Relaxed structures: amorphous Si42Se58

A learned potential made each cell by melting and quenching, and DFT then relaxed it at 0 K.

A cell of the glass, with its volume free (58 Se and 42 Si atoms), relaxed in r2SCAN+rVV10:
100
Lattice="14.764 0 0 0 14.764 0 0 0 14.764" pbc="T T T"
Si 9.125 9.394 0.252
Se 1.739 4.474 0.692
Se 5.409 5.042 1.138
Se 0.972 8.138 1.139
Se 12.388 11.07 1.129
Se 12.992 3.902 1.309
Se 13.304 0.073 1.399
Si 11.88 1.868 1.39
Se 9.397 13.742 1.703
Se 12.067 7.515 1.855
Se 9.499 4.551 1.954
Si 3.345 5.38 2.045
Se 3.585 13.127 2.079
Si 10.471 11.781 2.154
Si 11.567 5.347 2.388
Se 4.384 9.101 2.387
Se 8.937 10.096 2.439
Se 1.572 14.318 2.388
Si 2.668 7.597 2.543
Si 5.795 4.613 3.356
Se 11.012 1.548 3.51
Si 12.424 14.485 3.487
Se 0.458 10.914 3.742
Se 7.102 2.816 3.869
Se 3.651 4.335 4.074
Si 8.557 4.587 4.051
Se 11.542 12.434 4.077
Se 7.058 6.301 4.249
Si 4.084 12.591 4.247
Si 0.852 13.138 4.22
Si 4.159 10.249 4.367
Se 12.094 5.574 4.63
Se 1.749 7.507 4.633
Se 6.036 13.47 5.011
Si 1.942 9.732 5.127
Se 14.012 14.516 5.152
Se 6.137 9.69 5.377
Si 10.243 4.825 5.729
Se 2.508 13.267 5.772
Si 6.694 11.706 6.308
Se 8.881 12.291 6.532
Se 11.1 3.032 6.861
Se 8.063 1.291 7.239
Se 13.605 10.347 7.215
Se 9.477 6.364 7.277
Si 1.041 9.655 7.342
Se 6.073 4.492 7.478
Se 1.019 7.465 8.053
Se 4.644 0.255 8.211
Si 9.354 2.821 8.306
Si 8.152 4.856 8.426
Se 6.108 11.424 8.501
Se 4.81 8.012 8.628
Si 8.322 11.971 8.737
Se 2.278 10.879 8.82
Si 6.758 0.651 8.984
Si 5.197 5.791 9.148
Se 11.426 13.735 9.331
Se 9.656 10.224 9.371
Si 2.792 7.425 9.495
Si 13.35 10.458 9.503
Se 0.077 13.896 9.657
Se 3.11 5.146 9.773
Si 11.356 11.564 10.116
Si 0.497 11.681 10.071
Si 8.014 13.824 10.136
Se 10.14 2.364 10.408
Si 7.177 5.742 10.432
Si 4.412 0.587 10.464
Se 13.04 8.376 10.49
Si 9.987 0.11 10.769
Se 6.191 1.992 10.801
Se 7.863 7.845 10.961
Se 2.485 1.48 11.244
Se 4.537 13.266 11.44
Si 1.614 14.127 11.357
Si 2.274 8.359 11.64
Si 1.688 11.92 12.032
Si 6.73 13.196 11.982
Si 14.688 8.301 12.078
Se 7.034 10.957 12.37
Si 11.135 11.506 12.44
Se 7.39 4.762 12.509
Se 3.201 10.3 12.538
Si 8.326 6.808 12.946
Se 14.279 6.277 13.085
Se 3.221 6.825 13.087
Se 12.338 13.367 13.115
Si 10.485 14.68 13.108
Se 10.567 6.395 13.238
Se 14.495 10.069 13.511
Si 9.002 11.264 13.499
Se 0.975 13.487 13.52
Si 12.242 9.982 13.832
Se 6.845 14.387 13.928
Se 10.779 1.993 14.105
Si 8.881 13.469 14.287
Si 1.383 6.478 14.408
Si 11.089 8.117 14.627
Se 7.382 7.93 14.714

A cell of the glass, with its volume free (58 Se and 42 Si atoms), relaxed in r2SCAN+rVV10:
100
Lattice="14.1544 0 0 0 14.1544 0 0 0 14.1544" pbc="T T T"
Se 4.799 4.141 0.042
Si 10.177 7.363 0.672
Si 9.404 14.13 0.789
Si 3.194 10.837 1.001
Se 6.991 11.067 0.982
Si 1.823 8.896 1.1
Se 13.81 9.651 1.178
Se 8.768 5.636 1.292
Se 11.136 12.687 1.281
Si 5.739 0.465 1.528
Si 10.295 3.888 1.514
Se 2.228 12.829 1.477
Si 13.475 5.613 1.689
Si 7.49 13.139 1.733
Se 1.534 5.178 2.14
Si 9.135 1.901 2.182
Se 6.883 2.406 2.218
Si 5.132 10.684 2.323
Si 13.007 7.892 2.417
Se 10.789 8.354 2.628
Si 3.849 13.879 2.823
Se 12.098 4.19 2.919
Si 1.941 7.331 2.869
Se 5.741 8.536 2.882
Si 11.602 13.345 3.431
Se 4.779 5.342 3.809
Se 13.671 0.108 3.853
Si 9.757 0.505 3.989
Se 2.941 1.261 4.019
Si 3.995 7.523 3.955
Se 8.053 13.129 3.983
Se 4.819 12.093 4.06
Si 0.181 7.847 4.354
Se 11.692 11.449 4.725
Se 8.902 4.183 4.758
Se 1.448 11.418 4.981
Si 13.614 12.526 5.336
Se 14.126 5.944 5.652
Si 1.279 9.3 5.805
Se 6.149 2.679 5.915
Si 5.356 4.825 5.929
Se 3.48 8.475 5.994
Se 9.904 0.877 6.266
Se 10.407 7.155 6.264
Si 10.068 3.09 6.379
Si 8.687 5.677 6.454
Se 12.232 3.489 6.553
Se 6.678 6.624 6.706
Si 12.177 5.778 6.87
Se 3.6 4.603 7.338
Se 13.428 13.524 7.404
Se 2.987 0.922 7.467
Si 4.599 2.528 7.575
Se 0.329 8.735 7.824
Se 6.061 10.397 7.817
Se 11.224 10.349 8.193
Se 8.959 4.154 8.257
Se 2.458 11.763 8.438
Se 8.592 13.18 8.548
Si 12.895 11.799 8.828
Se 0.74 3.207 8.974
Se 12.349 6.027 9.164
Si 0.694 10.537 9.197
Si 4.33 10.774 9.279
Se 5.879 2.082 9.429
Si 7.095 11.706 9.399
Si 2.328 1.655 9.545
Si 10.055 11.731 9.592
Si 10.191 5.587 9.866
Se 8.88 7.473 9.865
Se 3.948 8.71 10.191
Se 11.785 2.276 10.444
Se 5.27 12.512 10.445
Si 4.095 2.724 10.725
Se 4.211 5.017 10.702
Se 11.825 12.687 10.665
Se 8.497 10.71 10.908
Se 1.562 14.077 10.866
Si 13.88 3.098 10.992
Se 0.538 9.928 11.385
Se 7.651 3.61 11.912
Se 0.224 5.125 11.937
Si 2.679 9.322 12.001
Si 9.505 4.957 12.091
Si 8.478 7.098 12.132
Si 0.651 1.424 12.342
Si 5.807 4.965 12.336
Si 11.365 1.629 12.617
Se 9.441 0.357 12.671
Se 6.291 7.119 12.776
Se 3.945 10.91 12.994
Si 4.088 2.272 13.069
Se 11.798 7.17 13.192
Se 5.396 0.444 13.39
Se 2.377 7.564 13.44
Si 11.021 3.749 13.478
Se 9.035 8.846 13.55
Se 13.125 0.522 13.603
Si 12.86 5.177 13.622
Se 1.999 2.152 14.012

A cell of the glass, with its volume free (58 Se and 42 Si atoms), relaxed in r2SCAN+rVV10:
100
Lattice="14.4176 0 0 0 14.4176 0 0 0 14.4176" pbc="T T T"
Se 8.777 14.014 0.051
Si 6.795 7.361 0.158
Se 14.268 13.615 0.227
Se 3.217 6.722 0.31
Se 5.735 9.413 0.261
Si 5.226 5.655 0.516
Se 1.926 2.425 0.724
Se 8.859 7.295 1.135
Si 11.618 0.955 1.594
Si 0.63 0.737 1.725
Si 10.118 2.923 1.81
Si 6.382 2.448 1.94
Si 5.368 0.34 2.101
Se 2.947 11.894 2.29
Si 8.595 14.242 2.348
Si 5.425 4.493 2.556
Se 13.393 1.588 3.048
Se 10.343 10.303 2.973
Se 13.911 10.992 3.05
Se 8.309 2.067 3.148
Se 10.652 4.783 3.081
Si 8.816 6.166 3.148
Se 6.745 13.222 3.14
Si 2.069 13.85 3.167
Se 6.765 9.448 3.328
Se 10.568 13.881 3.269
Se 3.354 4.341 3.486
Se 3.804 0.832 3.661
Se 3.326 8.512 3.699
Se 6.818 5.484 4.055
Si 12.202 10.119 4.289
Si 2.954 10.685 4.284
Si 8.782 9.419 4.37
Se 12.806 7.946 4.696
Si 0.792 11.285 4.936
Se 9.353 7.327 5.063
Se 1.107 13.545 5.244
Se 0.935 5.527 5.31
Si 3.198 5.358 5.528
Si 6.182 9.891 5.49
Si 3.753 7.616 5.795
Se 4.509 11.436 5.802
Se 11.912 11.288 6.226
Se 8.212 10.619 6.26
Se 5.825 7.992 6.674
Si 13.407 8.29 6.877
Si 14.036 10.547 6.851
Se 6.062 0.073 7.045
Se 11.672 5.47 7.224
Si 0.701 6.743 7.24
Se 3.051 1.884 7.3
Se 9.511 13.52 7.264
Se 10.977 2.148 7.472
Si 3.727 4.091 7.483
Se 2.443 8.258 7.533
Se 5.973 3.77 7.894
Se 0.009 3.041 8.03
Si 5.079 1.701 8.286
Si 12.317 3.708 8.513
Si 11.955 7.416 8.491
Si 7.712 14.025 8.493
Si 10.515 0.426 8.845
Se 9.916 8.379 8.799
Si 0.73 5.042 8.923
Si 14.391 11.429 9.001
Se 13.813 13.685 9.043
Se 2.954 4.903 9.479
Se 2.11 11.422 9.835
Se 8.417 1.448 9.853
Se 10.936 11.391 9.991
Se 7.162 12.602 10.212
Si 11.872 13.455 10.199
Si 12.893 10.193 10.382
Se 4.87 1.271 10.564
Si 13.05 7.642 10.6
Se 11.975 3.979 10.731
Se 1.022 8.047 10.799
Si 13.822 5.392 10.866
Si 9.602 7.786 10.984
Se 8.228 5.941 11.125
Si 6.817 0.224 11.182
Se 4.856 7.66 11.44
Si 1.32 10.148 11.589
Se 0.658 1.395 11.7
Se 8.253 9.388 11.896
Si 7.014 7.501 12.254
Se 11.446 7.58 12.293
Se 11.519 14.109 12.343
Se 13.762 10.911 12.411
Se 0.875 5.128 12.682
Si 13.42 0.675 13.101
Se 5.487 4.11 13.2
Si 0.557 2.989 13.364
Si 4.079 8.456 13.44
Se 2.708 10.271 13.395
Si 6.889 0.541 13.554
Se 12.785 2.695 13.968
Si 7.088 2.797 14.178
Se 9.212 3.638 14.187
Se 4.863 14.162 14.337

A cell of the glass, with its volume free (58 Se and 42 Si atoms), relaxed in r2SCAN+rVV10:
100
Lattice="14.7859 0 0 0 14.7859 0 0 0 14.7859" pbc="T T T"
Si 10.165 11.014 0.268
Se 1.074 3.801 0.393
Se 8.284 9.699 0.372
Se 5.159 12.191 0.434
Si 12.13 2.28 0.744
Se 10.063 1.283 0.773
Se 14.712 7.561 0.844
Si 4.213 10.351 1.42
Se 13.742 0.84 1.551
Si 1.206 5.768 1.559
Se 3.395 6.399 1.682
Se 11.017 12.608 1.707
Si 14.568 2.93 2.118
Se 12.492 4.022 2.16
Se 5.529 8.666 2.293
Se 2.913 0.041 2.356
Si 4.388 13.087 2.389
Si 7.746 9.204 2.502
Se 6.432 13.775 3.152
Se 8.409 7.145 3.327
Se 3.297 11.294 3.293
Se 0.6 5.568 3.733
Se 3.42 3.309 3.845
Se 8.535 10.925 3.772
Si 1.039 3.258 4.101
Si 3.567 1.118 4.29
Se 11.922 8.702 4.286
Se 13.627 11.782 4.533
Si 5.664 0.165 4.918
Si 9.948 9.641 5.032
Se 7.482 1.382 5.528
Si 8.588 7.884 5.528
Se 13.44 0.53 5.727
Si 12.63 10.208 5.852
Se 1.706 13.077 5.952
Si 2.263 0.593 6.212
Si 14.125 13.227 6.199
Se 6.65 8.796 6.281
Se 14.777 3.835 6.582
Se 6.508 4.596 6.634
Se 5.32 13.425 6.596
Se 10.661 11.038 6.664
Se 9.699 6.483 6.943
Si 0.277 1.636 6.985
Se 0.268 7.44 7.039
Si 6.778 2.479 7.404
Se 3.359 10.062 7.4
Si 3.935 0.037 7.736
Si 13.91 9.312 7.661
Se 4.187 6.705 7.992
Si 2.228 11.947 8.03
Si 7.822 5.822 8.073
Si 6.281 7.621 8.215
Se 13.472 12.808 8.333
Se 4.759 2.043 8.439
Si 0.199 11.093 8.769
Se 8.448 2.284 8.946
Si 14.523 3.899 8.891
Si 3.062 8.389 9.059
Se 12.459 4.823 9.173
Si 0.97 7.199 9.237
Se 6.594 11.321 9.215
Se 0.009 1.659 9.302
Se 12.376 8.826 9.298
Se 3.082 13.532 9.446
Se 1.537 5.024 9.763
Si 8.103 4.344 9.911
Si 6.15 9.196 9.982
Se 10.192 11.232 9.982
Si 13.913 7.769 10.648
Se 5.994 4.784 10.706
Se 0.997 10.912 10.916
Si 8.112 11.173 10.89
Se 4.115 8.992 10.981
Si 12.66 5.84 11.21
Se 12.271 13.975 11.188
Se 7.705 9.045 11.643
Se 10.938 2.538 11.72
Si 9.58 4.395 11.79
Se 10.544 6.482 11.838
Si 11.357 11.986 11.767
Si 14.63 9.345 12.237
Se 7.752 12.843 12.413
Se 14.288 1.307 12.812
Se 13.761 4.823 12.905
Se 2.224 6.532 12.894
Si 6.278 4.905 12.974
Si 12.967 10.788 13.081
Si 12.653 2.844 13.254
Si 12.958 14.28 13.349
Si 9.788 12.572 13.378
Se 8.267 4.036 13.637
Se 5.92 6.994 13.831
Se 4.487 3.809 13.874
Si 1.285 8.343 13.956
Se 14.218 12.485 14.06
Si 3.941 5.988 14.317
Se 2.768 10.054 14.404
Se 11.773 9.463 14.518
Si 10.943 14.128 14.713

A cell of the glass, with its volume free (58 Se and 42 Si atoms), relaxed in r2SCAN+rVV10:
100
Lattice="14.647 0 0 0 14.647 0 0 0 14.647" pbc="T T T"
Se 2.531 2.617 0.253
Si 6.541 13.626 0.546
Si 4.925 5.123 0.86
Se 12.924 8.866 0.867
Se 5.815 7.246 0.961
Se 4.288 13.375 0.953
Se 0.93 6.082 1.058
Si 10.64 9.021 1.052
Se 6.871 10.272 1.115
Si 14.016 2.78 1.42
Si 2.646 4.617 1.422
Se 10.479 11.29 1.358
Se 13.517 0.537 1.617
Se 12.237 4.217 1.71
Si 8.394 11.503 2.298
Se 7.904 13.766 2.365
Se 9.75 7.749 2.743
Se 5.91 4.339 2.793
Si 5.578 6.591 3.115
Si 3.884 13.621 3.195
Si 0.666 2.769 3.397
Se 1.612 13.477 3.363
Se 4.211 1.171 3.74
Se 2.288 4.361 3.706
Se 3.54 7.491 3.708
Se 10.227 1.779 3.751
Si 11.798 3.445 3.79
Si 1.962 0.955 4.178
Se 4.934 11.9 4.341
Si 9.92 9.162 4.54
Se 8.465 10.932 4.483
Se 13.69 2.921 5.01
Se 6.736 7.178 4.959
Se 10.721 4.945 5.148
Se 12.125 9.535 5.061
Si 9.716 2.963 5.648
Si 4.578 7.433 5.728
Se 1.389 11.069 5.701
Se 0.4 7.436 6.03
Se 7.524 3.125 6.245
Si 3.623 11.431 6.189
Se 9.244 8.14 6.473
Se 7.796 14.084 6.544
Si 1.869 0.868 6.584
Se 3.959 5.603 6.982
Si 1.567 9.168 6.958
Si 11.239 9.008 7.111
Si 3.9 9.212 7.055
Se 4.045 0.549 7.325
Se 10.545 1.849 7.472
Si 8.307 1.415 7.577
Se 0.332 14.162 7.623
Se 1.46 2.787 7.792
Si 4.186 13.011 7.836
Se 7.158 10.777 7.922
Si 6.535 12.974 8.105
Si 14.263 7.391 8.173
Se 12.022 7.261 8.348
Se 11.062 10.957 8.272
Si 4.067 6.51 9.088
Se 0.64 9.215 9.069
Si 0.89 1.085 9.231
Se 0.052 5.414 9.219
Se 4.688 8.717 9.153
Si 9.01 10.754 9.283
Se 7.585 1.57 9.721
Se 3.082 12.484 9.816
Si 7.204 13.998 10.094
Si 2.014 5.985 10.215
Se 5.785 5.482 10.252
Se 13.796 1.823 10.552
Se 8.687 8.859 10.557
Se 11.054 13.63 10.579
Si 2.478 14.569 10.627
Si 8.998 12.627 10.664
Se 2.622 3.998 11.286
Se 4.254 1.042 11.524
Se 12.181 9.617 11.758
Si 5.812 14.061 11.94
Si 4.468 5.14 12.077
Si 1.602 6.91 12.295
Si 9.955 9.606 12.328
Se 5.393 11.821 12.448
Se 1.237 14.002 12.481
Si 14.511 1.189 12.653
Si 9.158 11.775 12.841
Se 0.718 8.945 12.859
Si 10.914 13.331 12.856
Se 12.836 6.042 13.027
Se 3.771 7.119 13.01
Si 13.206 8.292 13.307
Se 6.994 0.553 13.59
Se 5.726 4.046 13.628
Si 0.34 5.41 13.573
Se 12.912 12.624 13.71
Se 10.688 0.745 13.834
Si 0.472 3.071 13.999
Se 9.517 8.055 13.951
Si 7.105 11.755 14.011
Si 12.895 0.216 14.11

A cell of the glass, with its volume free (58 Se and 42 Si atoms), relaxed in r2SCAN+rVV10:
100
Lattice="14.2813 0 0 0 14.2813 0 0 0 14.2813" pbc="T T T"
Si 10.801 5.572 0.204
Se 8.242 12.449 0.18
Se 14.248 1.389 0.268
Se 4.78 9.166 0.266
Se 11.913 12.518 0.303
Si 12.204 0.491 0.417
Si 5.679 3.247 0.534
Si 7.219 5.098 0.683
Si 13.103 5.076 0.785
Se 9.216 3.994 0.85
Se 10.258 7.621 1.028
Se 6.81 1.3 1.094
Si 13.278 2.894 1.77
Se 3.671 12.429 1.824
Se 13.833 6.8 2.076
Se 11.391 1.593 2.19
Se 4.143 3.545 2.248
Si 4.7 10.419 2.178
Se 6.425 6.537 2.295
Si 11.794 7.557 2.715
Se 6.871 10.699 2.929
Se 11.785 9.702 3.324
Se 0.348 3.204 3.584
Si 5.462 4.888 3.552
Se 3.525 9.201 3.731
Se 10.928 4.153 3.868
Se 10.109 12.673 4.056
Se 7.16 3.735 4.549
Si 11.133 6.301 4.512
Se 13.68 13.661 4.506
Si 12.956 4.012 4.977
Se 9.096 7.204 5.037
Si 6.25 11.452 4.987
Se 4.08 5.752 5.178
Se 5.602 13.631 5.18
Si 11.585 13.687 5.456
Si 4.446 10.091 5.638
Si 11.881 9.754 5.66
Se 10.737 1.46 5.771
Si 7.803 5.498 5.889
Se 12.995 6.113 5.87
Si 10.172 11.292 5.901
Se 14.059 10.326 5.968
Se 2.28 1.519 6.163
Si 0.139 0.671 6.251
Si 12.734 2.294 6.521
Se 2.765 11.4 6.528
Si 7.948 11.107 6.58
Si 5.677 6.338 6.749
Si 5.374 8.667 7.343
Se 11.313 12.54 7.429
Se 8.998 4.336 7.451
Si 5.776 13.421 7.471
Se 11.647 8.508 7.616
Se 7.604 9.172 7.711
Si 13.803 9.298 7.986
Se 7.911 12.869 8.023
Se 1.18 7.675 8.129
Se 0.014 13.643 8.083
Se 5.649 1.278 8.262
Si 4.072 11.953 8.339
Si 2.026 2.112 8.399
Se 1.976 4.416 8.361
Se 5.457 5.067 8.665
Si 12.615 2.513 8.834
Si 7.687 5.041 9.168
Si 4.336 9.739 9.259
Se 10.672 1.409 9.41
Si 0.155 1.239 9.54
Se 12.698 4.69 9.483
Si 3.793 1.093 9.608
Se 13.813 10.775 9.748
Si 2.422 8.48 9.902
Se 8.486 7.025 9.983
Se 3.117 13.172 10.008
Si 0.59 4.504 10.212
Se 7.979 3.632 10.918
Si 11.482 0.082 11.025
Se 10.122 12.491 11.149
Si 0.831 9.533 11.158
Se 5.539 9.937 11.243
Se 13.632 13.952 11.318
Se 0.945 2.597 11.388
Se 3.09 6.89 11.455
Se 6.605 0.259 11.675
Si 8.645 5.643 11.768
Si 4.556 1.349 11.875
Si 0.914 6.177 11.856
Se 13.708 7.905 11.979
Se 10.868 5.551 12.234
Se 4.689 3.479 12.749
Se 1.776 10.898 12.747
Si 4.088 10.668 12.911
Se 10.564 1.109 13.057
Se 7.197 6.592 13.239
Se 3.135 0.241 13.318
Si 10.074 13.104 13.32
Se 0.774 4.884 13.783
Si 6.547 13.894 13.842
Si 4.475 12.785 13.975
